Relaxed structures from a DFT study of these cases:
- HfI4 adsorbed on bare Co(0001)
- the reaction HfI4 → HfI3* + I* on bare Co(0001)

They can include metastable forms and reference structures, such as a clean host or a free molecule. Learned potentials proposed many of the starting structures, and made any amorphous part.

A slab (Co64HfI4, net moment 114.1 μB), relaxed in r2SCAN+rVV10 with the first 32 atoms held:
69
Lattice="9.8533 0 0 -4.9267 8.5332 0 0 0 25" pbc="T T F"
Co 0 1.422 6
Co 2.463 1.422 6
Co 4.927 1.422 6
Co 7.39 1.422 6
Co -1.232 3.556 6
Co 1.232 3.556 6
Co 3.695 3.556 6
Co 6.158 3.556 6
Co -2.463 5.689 6
Co 0 5.689 6
Co 2.463 5.689 6
Co 4.927 5.689 6
Co -3.695 7.822 6
Co -1.232 7.822 6
Co 1.232 7.822 6
Co 3.695 7.822 6
Co 1.232 0.711 8.001
Co 3.695 0.711 8.001
Co 6.158 0.711 8.001
Co 8.622 0.711 8.001
Co 0 2.844 8.001
Co 2.463 2.844 8.001
Co 4.927 2.844 8.001
Co 7.39 2.844 8.001
Co -1.232 4.978 8.001
Co 1.232 4.978 8.001
Co 3.695 4.978 8.001
Co 6.158 4.978 8.001
Co -2.463 7.111 8.001
Co 0 7.111 8.001
Co 2.463 7.111 8.001
Co 4.927 7.111 8.001
Co 6.155 3.513 10.018
Co -2.425 5.713 10.018
Co 4.872 5.72 10.011
Co -0.006 1.418 10.064
Co 2.452 1.428 10.053
Co 4.922 1.428 10.083
Co 7.391 1.407 10.084
Co -1.25 3.566 10.053
Co 1.232 3.563 10.065
Co 3.702 3.565 10.091
Co 0.013 5.694 10.083
Co 2.45 5.685 10.084
Co -3.7 7.81 10.092
Co -1.24 7.824 10.082
Co 1.215 7.833 10.066
Co 3.692 7.835 10.084
Co 6.152 4.984 11.786
Co -0.008 2.849 11.946
Co 1.233 0.721 11.99
Co 3.693 0.712 11.968
Co 6.145 0.714 12.032
Co 8.628 0.719 12.025
Co 2.456 2.838 11.992
Co 7.374 2.859 12.023
Co -1.25 4.983 12.029
Co 1.225 4.969 12.025
Co 3.699 4.992 12.046
Co -0.01 7.121 12.021
Co 2.456 7.114 11.967
Co 4.918 7.099 12.048
Co 4.914 2.863 12.05
Co -2.484 7.113 12.053
Hf 6.708 4.648 13.993
I 7.455 1.741 14.45
I -0.27 5.397 14.485
I 3.959 3.783 14.55
I -3.759 7.464 14.551

A slab (Co64HfI4, net moment 114 μB), relaxed in r2SCAN+rVV10 with the first 32 atoms held:
69
Lattice="9.8533 0 0 -4.9267 8.5332 0 0 0 25" pbc="T T F"
Co 0 1.422 6
Co 2.463 1.422 6
Co 4.927 1.422 6
Co 7.39 1.422 6
Co -1.232 3.556 6
Co 1.232 3.556 6
Co 3.695 3.556 6
Co 6.158 3.556 6
Co -2.463 5.689 6
Co 0 5.689 6
Co 2.463 5.689 6
Co 4.927 5.689 6
Co -3.695 7.822 6
Co -1.232 7.822 6
Co 1.232 7.822 6
Co 3.695 7.822 6
Co 1.232 0.711 8.001
Co 3.695 0.711 8.001
Co 6.158 0.711 8.001
Co 8.622 0.711 8.001
Co 0 2.844 8.001
Co 2.463 2.844 8.001
Co 4.927 2.844 8.001
Co 7.39 2.844 8.001
Co -1.232 4.978 8.001
Co 1.232 4.978 8.001
Co 3.695 4.978 8.001
Co 6.158 4.978 8.001
Co -2.463 7.111 8.001
Co 0 7.111 8.001
Co 2.463 7.111 8.001
Co 4.927 7.111 8.001
Co -0.046 1.445 10.017
Co 2.502 1.445 10.017
Co -3.699 7.767 9.998
Co 4.931 1.418 10.076
Co 7.379 1.419 10.076
Co 1.229 3.536 10.072
Co 6.155 3.547 10.056
Co -1.232 3.573 10.089
Co 3.688 3.572 10.089
Co -2.457 5.681 10.071
Co -0.006 5.694 10.071
Co 2.463 5.694 10.071
Co 4.914 5.682 10.07
Co -1.238 7.842 10.089
Co 1.229 7.804 10.071
Co 3.695 7.842 10.089
Co 1.231 0.689 11.762
Co 6.156 0.68 11.966
Co 8.633 0.738 12.049
Co 0 2.837 12.043
Co 2.46 2.838 12.044
Co 4.924 2.838 11.997
Co 7.389 2.839 11.997
Co -1.227 4.989 12.017
Co 1.229 4.957 11.956
Co 3.686 4.988 12.018
Co 6.156 4.959 11.951
Co -2.469 7.106 12.022
Co -0.014 7.11 12.029
Co 2.473 7.109 12.031
Co 4.927 7.104 12.023
Co 3.679 0.738 12.051
Hf 1.225 0.153 13.987
I -1.644 6.52 14.486
I 4.086 6.525 14.484
I -0.917 2.032 14.577
I 3.368 2.03 14.578

A slab (Co64HfI4, net moment 114 μB), relaxed in r2SCAN+rVV10 with the first 32 atoms held:
69
Lattice="9.8533 0 0 -4.9267 8.5332 0 0 0 25" pbc="T T F"
Co 0 1.422 6
Co 2.463 1.422 6
Co 4.927 1.422 6
Co 7.39 1.422 6
Co -1.232 3.556 6
Co 1.232 3.556 6
Co 3.695 3.556 6
Co 6.158 3.556 6
Co -2.463 5.689 6
Co 0 5.689 6
Co 2.463 5.689 6
Co 4.927 5.689 6
Co -3.695 7.822 6
Co -1.232 7.822 6
Co 1.232 7.822 6
Co 3.695 7.822 6
Co 1.232 0.711 8.001
Co 3.695 0.711 8.001
Co 6.158 0.711 8.001
Co 8.622 0.711 8.001
Co 0 2.844 8.001
Co 2.463 2.844 8.001
Co 4.927 2.844 8.001
Co 7.39 2.844 8.001
Co -1.232 4.978 8.001
Co 1.232 4.978 8.001
Co 3.695 4.978 8.001
Co 6.158 4.978 8.001
Co -2.463 7.111 8.001
Co 0 7.111 8.001
Co 2.463 7.111 8.001
Co 4.927 7.111 8.001
Co -0.004 1.368 9.998
Co -1.279 3.581 10.018
Co 1.271 3.581 10.018
Co 2.455 1.444 10.088
Co 4.924 1.405 10.07
Co 7.389 1.444 10.088
Co 3.698 3.553 10.077
Co 6.148 3.554 10.078
Co -2.464 5.707 10.09
Co -0.003 5.672 10.072
Co 2.456 5.707 10.089
Co 4.923 5.681 10.056
Co -3.69 7.816 10.07
Co -1.238 7.828 10.071
Co 1.231 7.829 10.073
Co 3.682 7.816 10.068
Co -0.001 2.823 11.76
Co 1.228 0.71 12.027
Co 3.681 0.713 12.023
Co 6.167 0.713 12.032
Co 8.619 0.707 12.023
Co 4.924 2.817 11.966
Co 7.403 2.872 12.049
Co -1.232 4.973 12.042
Co 1.227 4.972 12.044
Co 3.692 4.975 11.993
Co 6.156 4.974 11.998
Co -2.458 7.125 12.018
Co -0.003 7.091 11.957
Co 2.456 7.122 12.018
Co 4.925 7.096 11.951
Co 2.447 2.872 12.051
Hf -0.015 2.277 13.986
I 2.026 0.104 14.494
I 7.754 0.117 14.47
I -2.157 4.16 14.573
I 2.127 4.155 14.576

A slab (Co64HfI4, net moment 114 μB), relaxed in r2SCAN+rVV10 with the first 32 atoms held:
69
Lattice="9.8533 0 0 -4.9267 8.5332 0 0 0 25" pbc="T T F"
Co 0 1.422 6
Co 2.463 1.422 6
Co 4.927 1.422 6
Co 7.39 1.422 6
Co -1.232 3.556 6
Co 1.232 3.556 6
Co 3.695 3.556 6
Co 6.158 3.556 6
Co -2.463 5.689 6
Co 0 5.689 6
Co 2.463 5.689 6
Co 4.927 5.689 6
Co -3.695 7.822 6
Co -1.232 7.822 6
Co 1.232 7.822 6
Co 3.695 7.822 6
Co 1.232 0.711 8.001
Co 3.695 0.711 8.001
Co 6.158 0.711 8.001
Co 8.622 0.711 8.001
Co 0 2.844 8.001
Co 2.463 2.844 8.001
Co 4.927 2.844 8.001
Co 7.39 2.844 8.001
Co -1.232 4.978 8.001
Co 1.232 4.978 8.001
Co 3.695 4.978 8.001
Co 6.158 4.978 8.001
Co -2.463 7.111 8.001
Co 0 7.111 8.001
Co 2.463 7.111 8.001
Co 4.927 7.111 8.001
Co -0.048 1.45 10.024
Co 2.498 1.446 10.016
Co -3.7 7.767 10.002
Co 4.93 1.422 10.079
Co 7.381 1.419 10.075
Co 1.225 3.537 10.071
Co 6.154 3.549 10.057
Co -1.231 3.576 10.088
Co 3.689 3.572 10.09
Co -2.46 5.679 10.069
Co -0.006 5.698 10.076
Co 2.463 5.69 10.061
Co 4.913 5.686 10.076
Co -1.234 7.842 10.091
Co 1.226 7.809 10.065
Co 3.705 7.842 10.083
Co 1.228 0.687 11.764
Co 3.675 0.743 12.048
Co 6.157 0.689 11.965
Co -0.002 2.837 12.047
Co 2.458 2.838 12.045
Co 4.922 2.841 12.002
Co 7.389 2.843 11.992
Co -1.231 4.99 12.017
Co 1.234 4.958 11.956
Co 3.678 4.995 12.013
Co 6.149 4.964 11.959
Co -2.465 7.109 12.014
Co -0.009 7.116 12.048
Co 2.465 7.118 11.986
Co 8.628 0.73 12.052
Co 4.923 7.105 12.05
Hf 1.295 0.168 13.995
I -1.418 6.581 14.41
I -0.883 2.001 14.58
I 3.415 2.074 14.572
I 4.395 6.447 14.593

A slab (Co64HfI4, net moment 114.1 μB), relaxed in r2SCAN+rVV10 with the first 32 atoms held:
69
Lattice="9.8533 0 0 -4.9267 8.5332 0 0 0 25" pbc="T T F"
Co 0 1.422 6
Co 2.463 1.422 6
Co 4.927 1.422 6
Co 7.39 1.422 6
Co -1.232 3.556 6
Co 1.232 3.556 6
Co 3.695 3.556 6
Co 6.158 3.556 6
Co -2.463 5.689 6
Co 0 5.689 6
Co 2.463 5.689 6
Co 4.927 5.689 6
Co -3.695 7.822 6
Co -1.232 7.822 6
Co 1.232 7.822 6
Co 3.695 7.822 6
Co 1.232 0.711 8.001
Co 3.695 0.711 8.001
Co 6.158 0.711 8.001
Co 8.622 0.711 8.001
Co 0 2.844 8.001
Co 2.463 2.844 8.001
Co 4.927 2.844 8.001
Co 7.39 2.844 8.001
Co -1.232 4.978 8.001
Co 1.232 4.978 8.001
Co 3.695 4.978 8.001
Co 6.158 4.978 8.001
Co -2.463 7.111 8.001
Co 0 7.111 8.001
Co 2.463 7.111 8.001
Co 4.927 7.111 8.001
Co 6.154 3.504 10.009
Co -2.427 5.719 10.018
Co 4.882 5.718 10.018
Co -0.01 1.428 10.064
Co 2.466 1.427 10.064
Co 4.913 1.422 10.083
Co 7.396 1.423 10.084
Co -1.247 3.566 10.093
Co 1.228 3.552 10.051
Co 3.704 3.565 10.091
Co -0.006 5.69 10.081
Co 2.461 5.691 10.083
Co -3.699 7.811 10.052
Co -1.224 7.839 10.083
Co 1.228 7.812 10.066
Co 3.679 7.84 10.084
Co 6.157 4.975 11.785
Co 1.23 0.709 11.946
Co 3.682 0.718 12.025
Co 6.156 0.712 11.967
Co 8.63 0.719 12.026
Co 0.008 2.847 11.989
Co 2.451 2.847 11.989
Co 4.939 2.849 12.047
Co 7.373 2.85 12.045
Co 1.23 4.981 11.966
Co -2.469 7.1 12.027
Co 0.002 7.105 12.021
Co 2.457 7.105 12.027
Co 4.93 7.097 12.022
Co -1.242 4.966 12.053
Co 3.702 4.964 12.052
Hf 6.154 5.631 13.993
I -1.569 3.687 14.549
I -1.6 7.742 14.474
I 4.024 7.735 14.456
I 4.033 3.683 14.553

A slab (Co64HfI4, net moment 114.2 μB), relaxed in r2SCAN+rVV10 with the first 32 atoms held:
69
Lattice="9.8533 0 0 -4.9267 8.5332 0 0 0 25" pbc="T T F"
Co 0 1.422 6
Co 2.463 1.422 6
Co 4.927 1.422 6
Co 7.39 1.422 6
Co -1.232 3.556 6
Co 1.232 3.556 6
Co 3.695 3.556 6
Co 6.158 3.556 6
Co -2.463 5.689 6
Co 0 5.689 6
Co 2.463 5.689 6
Co 4.927 5.689 6
Co -3.695 7.822 6
Co -1.232 7.822 6
Co 1.232 7.822 6
Co 3.695 7.822 6
Co 1.232 0.711 8.001
Co 3.695 0.711 8.001
Co 6.158 0.711 8.001
Co 8.622 0.711 8.001
Co 0 2.844 8.001
Co 2.463 2.844 8.001
Co 4.927 2.844 8.001
Co 7.39 2.844 8.001
Co -1.232 4.978 8.001
Co 1.232 4.978 8.001
Co 3.695 4.978 8.001
Co 6.158 4.978 8.001
Co -2.463 7.111 8.001
Co 0 7.111 8.001
Co 2.463 7.111 8.001
Co 4.927 7.111 8.001
Co 4.959 1.445 10.022
Co 2.414 1.46 10.016
Co -1.228 7.768 10.014
Co -0.009 1.42 10.073
Co 7.394 1.422 10.079
Co 3.688 3.534 10.083
Co -1.241 3.555 10.052
Co 1.233 3.567 10.088
Co 6.156 3.566 10.079
Co -2.475 5.69 10.073
Co 0.006 5.692 10.088
Co 2.456 5.689 10.056
Co 4.914 5.696 10.058
Co -3.69 7.83 10.095
Co 1.206 7.834 10.084
Co 3.691 7.815 10.057
Co 3.671 0.7 11.77
Co 1.226 0.716 12.041
Co 6.149 0.724 12.036
Co 8.62 0.701 11.967
Co -0.007 2.848 11.972
Co 4.93 2.838 12.035
Co 7.39 2.848 12.021
Co -1.236 4.975 11.973
Co 1.237 4.985 11.989
Co 3.693 4.966 11.964
Co 6.146 4.988 11.969
Co -2.464 7.107 12.042
Co 2.449 7.12 11.964
Co 4.909 7.104 12.022
Co 2.459 2.834 12.1
Co -0.014 7.118 12.099
Hf 3.731 0.732 14.037
I -3.749 7.782 14.435
I 6.247 2.194 14.451
I 2.301 3.117 14.802
I 0.166 6.839 14.8

A slab (Co64HfI4, net moment 114.2 μB), relaxed in r2SCAN+rVV10 with the first 32 atoms held:
69
Lattice="9.8533 0 0 -4.9267 8.5332 0 0 0 25" pbc="T T F"
Co 0 1.422 6
Co 2.463 1.422 6
Co 4.927 1.422 6
Co 7.39 1.422 6
Co -1.232 3.556 6
Co 1.232 3.556 6
Co 3.695 3.556 6
Co 6.158 3.556 6
Co -2.463 5.689 6
Co 0 5.689 6
Co 2.463 5.689 6
Co 4.927 5.689 6
Co -3.695 7.822 6
Co -1.232 7.822 6
Co 1.232 7.822 6
Co 3.695 7.822 6
Co 1.232 0.711 8.001
Co 3.695 0.711 8.001
Co 6.158 0.711 8.001
Co 8.622 0.711 8.001
Co 0 2.844 8.001
Co 2.463 2.844 8.001
Co 4.927 2.844 8.001
Co 7.39 2.844 8.001
Co -1.232 4.978 8.001
Co 1.232 4.978 8.001
Co 3.695 4.978 8.001
Co 6.158 4.978 8.001
Co -2.463 7.111 8.001
Co 0 7.111 8.001
Co 2.463 7.111 8.001
Co 4.927 7.111 8.001
Co -1.235 3.5 10.001
Co -2.518 5.72 10.003
Co 0.046 5.719 10.002
Co -0.003 1.419 10.081
Co 2.464 1.427 10.068
Co 4.919 1.427 10.068
Co 7.385 1.42 10.081
Co 1.22 3.562 10.083
Co 3.691 3.553 10.068
Co 6.162 3.563 10.082
Co 2.464 5.693 10.082
Co 4.918 5.693 10.082
Co -3.703 7.828 10.082
Co -1.236 7.814 10.083
Co 1.231 7.828 10.081
Co 3.691 7.824 10.078
Co -1.235 4.979 11.737
Co 1.236 0.717 11.965
Co 3.692 0.707 12.003
Co 6.148 0.717 11.965
Co 8.618 0.735 12.03
Co 2.457 2.848 12.004
Co 4.928 2.848 12.003
Co -0.012 2.853 12.049
Co 7.396 2.853 12.05
Co 3.692 4.971 11.965
Co 6.166 4.982 12.05
Co -2.464 7.1 12.049
Co 2.44 7.101 12.03
Co 4.944 7.1 12.029
Co 1.217 4.983 12.05
Co -0.004 7.1 12.05
Hf -1.232 4.98 13.97
I 3.692 7.824 14.274
I 1.162 3.59 14.592
I 6.225 3.599 14.593
I -1.237 7.748 14.589
